Relaxed structures: amorphous Hf74Si19Al7 oxide

A learned potential made each cell by melting and quenching, and DFT then relaxed it at 0 K.

A cell of the glass, with its volume free (Al2Hf25O67Si7), relaxed in r2SCAN+rVV10:
101
Lattice="10.9985 0 0 0 10.9985 0 0 0 10.9985" pbc="T T T"
O 0.542 2.096 0.19
Hf 5.07 5.152 0.193
Si 8.442 1.932 0.327
O 9.113 3.415 0.433
O 0.151 10.605 0.526
O 2.505 9.129 0.639
O 4.099 0.271 0.66
Hf 0.019 4.072 0.655
O 7.061 5.36 0.72
O 10.496 7.784 0.72
O 4.388 6.982 1.08
Al 9.461 10.163 1.149
O 8.809 0.914 1.604
Si 3.427 10.11 1.571
Hf 0.978 1.18 1.924
O 2.362 2.648 1.943
O 5.071 4.496 2.207
O 0.512 5.175 2.215
O 4.608 9.257 2.302
O 10.678 2.752 2.51
Si 4.797 7.654 2.51
Hf 10.518 7.086 2.582
O 9.591 9.231 2.611
Hf 7.196 5.091 2.749
O 8.965 5.805 2.733
O 2.44 10.858 2.657
O 7.768 3.187 2.949
O 6.232 7.121 3.147
Hf 3.762 3.36 3.169
O 1.348 7.52 3.289
O 10.972 0.434 3.6
Hf 9.107 1.959 3.62
Hf 0.722 3.891 3.914
O 3.961 7.299 3.88
O 2.634 4.749 3.967
O 1.901 2.234 4.373
O 5.084 2.765 4.55
O 9.867 7.649 4.473
Hf 10.049 9.68 4.524
O 8.599 0.221 4.686
Hf 1.951 0.266 4.7
O 6.481 5.014 4.833
Hf 2.197 6.606 4.762
O 0.359 5.543 4.971
O 10.194 2.959 5.111
O 1.003 9.544 5.113
O 3.82 10.921 5.117
Hf 5.556 6.991 5.252
Si 6.206 3.491 5.446
O 7.618 2.606 5.56
O 5.285 8.883 5.862
Al 7.715 0.874 6.034
O 3.996 6.048 6.055
Si 4.895 10.405 6.191
O 6.149 0.365 6.345
Hf 10.231 6.82 6.262
O 8.271 6.772 6.54
O 1.36 7.325 6.517
O 9.982 9.034 6.528
O 1.562 0.148 6.841
O 5.756 3.655 7.024
Hf 9.741 3.096 7.155
O 2.948 2.367 7.288
O 5.977 6.787 7.349
Hf 0.861 9.163 7.272
O 10.5 4.987 7.396
O 8.681 1.076 7.467
Si 2.76 0.849 7.661
O 4.051 10.777 7.653
Si 7.455 7.351 7.819
Hf 4.691 5.298 7.856
O 7.52 8.95 7.929
O 0.159 2.326 8.226
O 2.712 4.865 8.205
O 8.337 3.616 8.524
O 10.862 7.564 8.544
Hf 6.57 2.492 8.828
Hf 0.804 5.715 8.908
O 2.166 9 8.911
O 10.661 10.129 8.891
Hf 8.396 10.381 8.946
O 6.631 0.402 9.194
O 4.664 2.088 9.158
O 7.892 6.675 9.197
O 2.339 0.881 9.293
Hf 2.776 3.108 9.287
O 6.08 4.457 9.437
Hf 0.174 0.941 9.64
O 4.438 6.336 9.578
Hf 4.734 0.09 9.776
O 4.944 9.174 9.834
O 9.184 1.183 10.054
O 1.262 4.14 10.1
Hf 8.205 4.982 10.085
Hf 3.47 7.957 10.217
O 10.183 5.386 10.282
O 1.681 6.899 10.298
Hf 0.491 8.63 10.331
O 8.578 9.674 10.737
O 3.764 3.803 10.821
O 6.96 2.339 10.854

A cell of the glass, with its volume free (Al2Hf25O65Si6), relaxed in r2SCAN+rVV10:
98
Lattice="10.7858 0 0 0 10.7858 0 0 0 10.7858" pbc="T T T"
O 9.521 7.477 0.175
O 7.559 9.674 0.164
O 8.383 1.177 0.435
O 3.398 5.908 0.395
O 10.356 3.516 0.537
O 2.983 2.74 0.626
O 5.485 4.151 0.634
O 0.769 5.928 0.598
O 5.693 1.195 1.348
Hf 0.397 7.879 1.297
O 0.097 9.814 1.353
O 0.375 1.539 1.499
O 7.718 3.394 1.638
Hf 6.822 5.204 1.727
Al 2.161 5.713 1.714
O 6.729 7.293 1.696
O 2.494 0.184 2.027
Hf 7.022 10.493 1.966
Si 0.899 0.157 2.143
Hf 3.889 1.68 2.125
Hf 9.42 2.439 2.164
O 9.048 5.618 2.228
O 5.34 9.497 2.64
O 1.705 7.125 2.69
O 2.012 4.363 2.758
O 8.429 0.775 2.951
O 4.507 3.108 3.274
O 10.12 7.976 3.266
O 7.783 9.188 3.328
Si 9.462 6.478 3.535
O 6.205 5.548 3.587
O 0.258 0.247 3.668
O 10.308 3.134 3.72
Hf 6.358 7.667 3.687
O 3.693 0.783 4.192
O 2.112 9.236 4.173
Hf 4.11 9.524 4.225
Hf 1.074 4.092 4.429
O 10.693 5.843 4.444
O 4.379 7.367 4.385
Hf 9.185 10.156 4.406
O 8.177 6.707 4.485
O 7.642 3.233 4.607
Hf 0.964 7.743 4.866
O 1.918 2.307 5.143
Hf 4.127 2.799 5.165
O 5.855 9.218 5.216
Hf 1.643 0.235 5.266
Hf 7.128 5.019 5.386
O 8.687 0.919 5.527
Si 7.504 1.986 5.592
O 2.947 4.482 5.557
O 5.917 1.53 5.656
O 0.04 9.548 5.693
O 5.359 4.311 6.026
O 2.258 6.946 6.043
Hf 4.08 6.152 6.12
O 8.307 9.196 6.099
O 6.237 6.729 6.199
O 3.23 10.003 6.241
O 0.381 4.119 6.595
O 8.661 4.892 6.716
O 10.436 7.276 6.684
Al 10.263 5.617 7.043
Hf 6.619 8.526 6.957
O 1.127 0.791 7.063
O 3.747 2.026 7.15
O 7.531 2.419 7.217
Hf 1.662 2.65 7.327
O 4.417 7.939 7.474
Si 3.978 9.506 7.536
Hf 9.788 9.018 7.556
O 5.43 10.25 7.709
Hf 5.631 1.567 7.762
Hf 9.171 3.371 8.098
O 8.007 8.079 8.463
O 3.859 5.658 8.576
O 0.007 2.407 8.719
O 0.646 9.066 8.659
O 10.084 5.207 8.79
O 9.099 10.541 8.827
O 3.217 9.507 8.969
O 2.265 3.4 9.125
O 5.277 2.918 9.233
O 6.754 0.898 9.408
O 8.157 3.44 9.687
Hf 3.692 7.33 9.68
Si 1.701 9.681 9.677
Si 8.098 0.144 9.979
Hf 3.894 4.171 10.048
O 5.502 7.766 10.01
O 1.556 0.424 10.094
Hf 1.079 2.333 10.499
Hf 7.472 7.65 10.45
O 7.664 5.691 10.657
O 2.003 8.431 10.745
Hf 6.717 2.578 10.773
Hf 9.712 5.33 10.757

A cell of the glass, with its volume free (Al2Hf25O67Si7), relaxed in r2SCAN+rVV10:
101
Lattice="10.8464 0 0 0 10.8464 0 0 0 10.8464" pbc="T T T"
Al 4.499 2.6 0.034
O 0.994 7.738 0.132
O 2.782 2.228 0.177
O 10.362 1.286 0.286
O 2.838 9.906 0.333
O 5.513 1.309 0.504
Hf 1.597 3.849 0.707
Hf 8.67 5.451 0.674
O 4.346 4.282 0.846
O 7.933 0.355 0.896
O 8.754 3.31 0.959
O 10.802 5.002 0.975
Si 9.546 0.315 1.248
O 6.821 5.612 1.249
O 10.437 9.788 1.286
O 9.581 7.152 1.379
Si 6.541 0.9 1.655
Hf 0.722 6.69 1.865
Hf 1.749 9.927 1.988
O 2.331 5.358 2.11
Si 3.893 4.938 2.319
O 1.238 2.986 2.471
O 6.77 2.211 2.582
O 6.134 10.572 2.661
O 9.521 0.937 2.787
O 4.693 6.173 2.878
O 1.816 8.155 2.88
Hf 8.564 2.843 2.953
O 6.631 8.102 3.039
O 2.908 0.137 3.129
O 8.54 4.929 3.053
Hf 6.66 6.166 3.148
O 4.03 3.682 3.348
O 10.697 6.764 3.696
Si 6.507 9.498 3.793
O 0.577 10.195 3.892
Si 1.017 3.263 4.032
O 10.213 3.292 4.166
O 8.015 9.637 4.55
O 6.234 4.579 4.561
Hf 9.642 0.077 4.742
Si 4.948 3.557 4.675
Hf 9.719 5.314 4.71
O 2.02 2.375 4.897
O 1.079 4.693 4.886
Hf 0.914 8.132 4.872
Hf 2.28 0.355 4.974
O 8.383 1.777 4.966
O 7.862 6.557 4.955
O 5.492 9.614 5.023
O 5.325 2.135 5.239
O 2.498 9.202 5.632
O 10.197 9.143 5.769
O 0.345 0.814 5.944
O 2.09 6.739 5.874
O 4.149 4.179 6.02
Hf 8.506 8.14 6.094
O 10.152 6.719 6.178
O 5.28 6.882 6.173
O 3.731 0.641 6.369
O 8.712 4.412 6.412
Hf 6.586 5.441 6.539
Al 5.206 10.496 6.467
Hf 2.243 4.733 6.585
Hf 3.612 7.799 6.761
Hf 8.008 2.349 6.856
O 9.015 0.348 7.09
O 6.408 3.496 7.201
O 6.273 0.833 7.314
Hf 4.642 2.339 7.298
Si 10.506 1.002 7.4
O 7.954 6.704 7.542
O 7.461 9.078 7.577
O 4.78 9.232 7.628
O 10.013 2.545 7.715
O 2.584 2.918 7.663
O 0.808 5.217 7.941
Hf 9.687 5.608 7.92
O 3.298 5.975 8.007
O 0.651 0.484 8.539
O 6.003 5.746 8.552
O 2.57 8.421 8.565
O 10.425 7.268 8.915
Hf 7.548 10.714 8.853
O 3.812 0.707 8.985
O 7.972 1.852 9.05
Hf 6.619 7.694 8.99
Hf 2.072 1.727 9.171
Hf 1.57 6.809 9.182
O 4.684 3.365 9.286
O 9.012 4.693 9.593
Hf 4.033 9.575 9.626
Hf 4.424 5.424 9.725
O 9.129 9.941 9.701
O 6.126 9.654 9.813
O 0.691 3.152 9.862
Hf 9.536 2.717 9.992
O 4.748 7.455 9.974
O 8.07 7.258 10.243
O 2.416 5.403 10.34
Hf 9.824 8.342 10.568

A cell of the glass, with its volume free (Al4Hf25O68Si6), relaxed in r2SCAN+rVV10:
103
Lattice="10.778 0 0 0 10.778 0 0 0 10.778" pbc="T T T"
O 6.498 0.444 0.015
O 1.019 1.399 0.432
O 5.67 7.602 0.484
Hf 2.289 10.386 0.538
O 8.691 9.607 0.715
O 2.157 5.916 0.779
O 5.287 2.377 0.879
O 0.263 3.877 0.862
O 9.016 5.308 0.876
Hf 6.779 9.335 1.015
O 9.41 1.901 1.199
Hf 3.709 7.43 1.24
Hf 7.256 1.901 1.44
Hf 0.212 6.023 1.413
O 0.437 10.001 1.415
Si 0.251 2.365 1.455
O 5.531 4.922 1.547
O 4.925 9.215 1.974
O 3.133 0.527 2.127
Hf 7.494 5.418 2.077
O 2.491 8.764 2.32
O 7.159 0.168 2.453
O 7.102 7.38 2.57
O 3.445 3.624 2.696
O 7.437 3.401 2.774
O 10.564 7.455 2.759
O 0.834 2.37 2.948
Si 4.486 4.826 2.915
O 3.916 6.328 2.927
O 0.414 5.059 3.316
Hf 0.578 9.328 3.28
Hf 2.83 1.929 3.456
Hf 3.921 9.855 3.518
O 9.85 10.541 3.585
O 8.358 5.654 3.938
O 5.277 4.491 4.319
Al 7.431 7.196 4.288
Hf 8.059 10.365 4.279
O 4.342 0.947 4.4
Al 0.491 3.648 4.403
O 1.945 10.526 4.359
Hf 10.3 6.405 4.541
O 9.665 3.069 4.64
O 8.637 8.361 4.716
O 7.102 1.295 4.844
O 5.974 9.524 4.819
Hf 7.812 3.174 4.914
O 3.384 8.534 4.987
O 1.917 2.802 5.091
O 0.426 8.154 5.187
O 6.474 6.835 5.698
O 0.504 5.015 5.816
Hf 5.487 0.625 6.099
Hf 4.959 8.137 6.124
O 8.903 10.565 6.147
Hf 4.843 4.47 6.349
O 7.156 4.455 6.367
O 9.236 6.448 6.379
Hf 2.337 9.878 6.365
Hf 9.737 8.737 6.546
O 5.631 2.538 6.615
O 3.979 6.253 6.601
Si 2.172 2.46 6.704
O 2.912 1.03 6.773
O 8.478 2.328 6.887
O 4.41 9.917 6.881
O 0.438 10.175 7.024
O 3.165 3.672 7.1
O 0.672 2.335 7.294
Hf 9.911 1.053 7.496
Hf 7.531 6.178 7.486
O 7.793 8.399 7.455
Hf 0.009 5.53 7.671
O 2.562 8.33 7.738
O 6.73 0.191 7.766
O 10.588 7.527 7.993
Hf 7.028 2.969 8.093
Al 3.523 6.839 8.232
O 5.215 7.705 8.156
O 5.791 4.648 8.272
O 8.893 4.74 8.398
Si 7.507 9.708 8.433
O 1.967 6.103 8.727
O 9.043 10.202 8.808
O 5.379 2.293 9.184
O 0.435 4.354 9.285
Hf 1.158 8.189 9.332
O 9.574 1.839 9.392
O 7.163 6.436 9.46
Si 5.862 7.377 9.653
O 6.69 8.988 9.678
O 0.844 10.125 9.696
O 4.42 6.241 9.831
Al 1.979 4.875 10.067
O 3.279 3.765 10.183
Hf 9.465 3.752 10.164
O 3.82 0.386 10.253
Hf 5.114 4.185 10.278
Si 5.114 1.264 10.415
O 7.419 3.34 10.354
O 2.814 8.518 10.531
O 0.06 7.231 10.649
Hf 10 0.045 10.707

A cell of the glass, with its volume free (Al2Hf25O65Si6), relaxed in r2SCAN+rVV10:
98
Lattice="10.769 0 0 0 10.769 0 0 0 10.769" pbc="T T T"
O 7.348 0.77 0.13
O 2.083 2.542 0.051
O 10.168 6.688 0.249
Si 3.661 9.885 0.186
Hf 10.663 2.392 0.379
O 6.582 3.152 0.448
Si 5.116 7.341 0.357
Si 10.224 8.292 0.383
O 0.754 4.453 0.71
Si 2.406 4.022 0.815
O 8.774 8.898 0.78
O 6.073 8.499 0.955
O 7.693 5.629 1.352
O 4.864 6.314 1.576
O 0.405 8.798 1.61
O 9.193 2.848 1.81
Hf 9.61 5.091 1.803
O 3.598 9.933 1.847
O 0.383 1.372 2.033
Hf 7.233 1.899 1.964
Hf 1.56 10.56 2.035
O 3.057 3.779 2.253
Hf 7.433 8.793 2.298
O 7.98 10.716 2.515
O 5.562 1.292 2.917
Hf 6.146 5.554 2.877
O 10.54 6.507 2.898
O 6.524 3.619 3.141
O 0.693 3.799 3.359
O 2.599 0.955 3.488
Al 10.752 8.178 3.489
O 7.253 7.141 3.551
O 9.099 4.552 3.704
O 1.173 9.512 3.722
Hf 4.482 10.649 3.719
Hf 9.979 2.542 3.81
O 6.019 9.317 3.839
O 8.056 1.787 3.986
O 9.071 8.908 3.955
Hf 2.591 3.107 4.128
Al 8.719 10.758 4.154
O 4.99 5.708 4.53
O 10.311 0.638 4.58
Hf 0 5.341 4.707
Hf 6.224 2.46 4.877
O 4.354 3.086 4.9
O 0.459 7.368 5.07
Hf 7.18 8.377 5.308
Hf 1.409 10.711 5.334
O 5.415 0.65 5.445
O 3.335 9.981 5.389
O 1.76 4.541 5.53
O 1.662 1.895 5.665
O 10.129 3.369 5.74
O 7.918 10.402 5.735
O 6.612 4.14 6.042
Si 5.62 5.456 5.974
O 6.774 6.599 6.155
O 9.578 5.78 6.3
O 7.949 2.075 6.53
Hf 10.302 7.705 6.815
O 0.608 9.577 6.835
O 5.759 8.785 6.932
O 8.415 8.201 6.967
Hf 4.557 10.395 6.963
Si 8.173 0.571 7.065
Hf 1.098 3.321 7.095
Hf 8.533 4.067 7.091
O 4.806 5.638 7.373
O 3.084 3.068 7.676
O 9.503 0.144 7.92
O 4.882 1.285 8.004
O 2.774 10.533 8.085
Hf 6.799 7.331 8.174
O 7.154 0.333 8.334
O 10.169 3.832 8.261
O 0.233 6.974 8.423
O 1.101 1.689 8.495
O 1.684 4.847 8.491
O 8.026 5.707 8.518
O 7.313 3.292 8.737
Hf 0.708 10.506 8.702
Hf 3.676 4.655 8.759
Hf 3.138 1.605 9.117
O 7.439 8.654 9.364
Hf 6.171 1.83 9.537
Hf 0.025 5.367 9.486
O 4.531 3.1 9.71
O 10.414 9.072 9.735
Hf 8.47 10.268 9.804
O 5.783 6.413 9.896
O 4.52 0.341 10.346
O 10.164 0.748 10.275
Hf 7.35 4.734 10.254
O 3.924 8.323 10.486
O 9.296 4.233 10.569
O 3.113 5.124 10.646
O 2.069 10.37 10.654

A cell of the glass, with its volume free (Al2Hf25O67Si7), relaxed in r2SCAN+rVV10:
101
Lattice="11.0446 0 0 0 11.0446 0 0 0 11.0446" pbc="T T T"
O 6.753 3.9 0.036
O 4.237 3.178 0.113
O 4.875 5.778 0.051
Hf 3.267 6.823 0.238
O 6.336 1.046 0.26
O 9.412 2.733 0.291
O 0.179 10.558 0.252
O 10.371 5.279 0.429
O 8.939 8.89 0.368
Si 5.326 4.319 0.639
O 1.711 2.551 0.662
Si 0.394 6.34 0.955
O 2.807 8.789 0.959
O 1.865 5.586 1.243
O 4.269 0.09 1.445
O 8.496 0.464 1.559
Hf 9.899 10.035 1.67
O 5.217 4.467 2.242
Hf 6.173 0.496 2.319
O 6.044 9.448 2.299
Hf 1.123 2.682 2.483
O 0.154 6.821 2.476
O 3.721 7.011 2.479
Hf 4.039 9.237 2.497
O 7.16 2.327 2.605
Hf 9.153 2.233 2.652
O 10.769 0.968 2.77
O 10.486 3.657 2.759
O 0.301 9.429 2.938
O 8.859 8.898 3.043
Hf 2.081 6.135 3.33
O 2.128 1.372 3.601
O 2.275 4.03 3.557
O 4.989 1.487 3.734
O 6.793 6.919 3.65
Hf 5.403 5.525 3.893
O 2.757 9.904 3.864
Hf 7.029 8.997 4.105
O 7.078 10.996 4.088
Hf 10.346 8.037 4.187
Hf 0.949 10.843 4.217
O 7.33 4.445 4.291
Hf 3.498 2.503 4.581
Hf 6.631 2.53 4.608
O 1.484 7.577 4.601
O 4.855 8.711 4.557
O 8.807 2.047 4.674
O 4.994 3.777 4.929
O 3.547 6.023 4.879
O 10.107 5.975 4.886
Hf 7.986 6.109 5.236
O 8.456 8.054 5.317
O 10.671 9.528 5.443
O 0.078 1.074 5.607
Hf 3.111 8.79 5.574
Si 9.715 1.745 6
O 6.079 6.038 6.008
O 1.808 10.349 6.173
O 3.279 1.755 6.318
O 1.586 4.807 6.289
O 6.594 1.758 6.407
Si 2.932 5.675 6.354
Hf 10.636 4.971 6.52
O 9.975 3.165 6.704
O 9.172 0.582 7.05
O 2.548 7.165 6.967
O 8.694 5.627 7.062
Hf 11.034 10.444 7.241
O 4.026 5.022 7.315
O 3.841 9.687 7.262
O 6.642 9.675 7.334
Si 5.505 5.724 7.501
Hf 2.966 0.499 7.779
Hf 7.106 0.501 7.75
O 10.857 6.157 8.206
O 5.341 7.157 8.19
O 1.049 0.631 8.284
O 6.38 4.701 8.321
Al 9.102 6.264 8.627
O 0.704 8.991 8.62
Hf 5.256 9.056 8.6
Hf 1.537 7.105 8.732
O 5.311 0.368 8.87
O 3.215 2.124 9.109
O 7.657 2.173 9.063
O 8.578 7.809 9.079
Al 7.289 3.856 9.44
O 8.365 10.571 9.501
O 0.294 3.611 9.625
O 8.886 4.698 9.553
O 3.13 8.053 9.629
O 2.402 5.539 9.746
O 3.093 10.745 9.899
Hf 2.263 3.511 10.099
Si 8.062 8.974 10.077
O 6.451 8.974 10.228
Si 10.065 4.008 10.512
Hf 1.628 9.584 10.492
Hf 4.404 1.086 10.618
Hf 8.19 1.149 10.688
O 0.8 7.447 10.854
